Relaxed crystal structures

Ba2VH6 (Fm-3m), relaxed in r2SCAN:
{"group": "Fm-3m", "cell": {"a": 8.102}, "sites": [["Ba", "8c", 0.25, 0.25, 0.25], ["V", "4a", 0, 0, 0], ["H", "24e", 0.2276, 0, 0]]}

VO(OH) (Pmn21), relaxed in r2SCAN:
{"group": "Pmn2_1", "cell": {"a": 2.932, "b": 4.475, "c": 4.978}, "sites": [["V", "2a", 0, 0.2223, 0], ["O", "2a", 0, 0.4914, 0.3562], ["O", "2a", 0, 0.0055, 0.6629], ["H", "2a", 0, 0.3171, 0.4803]]}

VO(OH) (Pnma), relaxed in r2SCAN:
{"group": "Pbnm", "cell": {"a": 4.611, "b": 9.842, "c": 3.076}, "sites": [["V", "4c", 0.0448, 0.8529, 0.25], ["O", "4c", 0.7191, 0.2052, 0.25], ["O", "4c", 0.1976, 0.0528, 0.25], ["H", "4c", 0.4004, 0.081, 0.25]]}

LiVH3 (R-3c), relaxed in r2SCAN:
{"group": "R-3c", "cell": {"a": 4.869, "c": 12.137}, "sites": [["Li", "6a", 0, 0, 0.25], ["V", "6b", 0, 0, 0], ["H", "18e", 0.394, 0, 0.25]]}

BaV2H6 (Fd-3m), relaxed in r2SCAN:
{"group": "Fd-3m", "origin": 2, "cell": {"a": 9.176}, "sites": [["Ba", "8b", 0.375, 0.375, 0.375], ["V", "16c", 0, 0, 0], ["H", "48f", 0.3378, 0.125, 0.125]]}

SrV2H6 (Fd-3m), relaxed in r2SCAN:
{"group": "Fd-3m", "origin": 2, "cell": {"a": 8.902}, "sites": [["Sr", "8b", 0.375, 0.375, 0.375], ["V", "16c", 0, 0, 0], ["H", "48f", 0.3464, 0.125, 0.125]]}

BaV2H5O (I41md), relaxed in r2SCAN:
{"group": "I4_1md", "cell": {"a": 6.66, "c": 9.095}, "sites": [["Ba", "4a", 0, 0, 0.375], ["V", "8b", 0, 0.2551, 0.0048], ["O", "4a", 0, 0, 0.0907], ["H", "4a", 0, 0, 0.6616], ["H", "16c", 0.1905, 0.2228, 0.8665]]}

BaVMnH6 (Ima2), relaxed in r2SCAN:
{"group": "Ima2", "cell": {"a": 6.501, "b": 9.087, "c": 6.589}, "sites": [["Ba", "4b", 0.25, 0.1235, 0], ["V", "4b", 0.25, 0.739, 0.1863], ["Mn", "4a", 0, 0, 0.464], ["H", "4b", 0.25, 0.0957, 0.4062], ["H", "4b", 0.25, 0.6701, 0.4433], ["H", "8c", 0.0084, 0.6437, 0.1698], ["H", "8c", 0.0724, 0.6125, 0.7342]]}

RaV2H6 (Fd-3m), relaxed in r2SCAN:
{"group": "Fd-3m", "origin": 2, "cell": {"a": 9.317}, "sites": [["Ra", "8b", 0.375, 0.375, 0.375], ["V", "16c", 0, 0, 0], ["H", "48f", 0.3334, 0.125, 0.125]]}
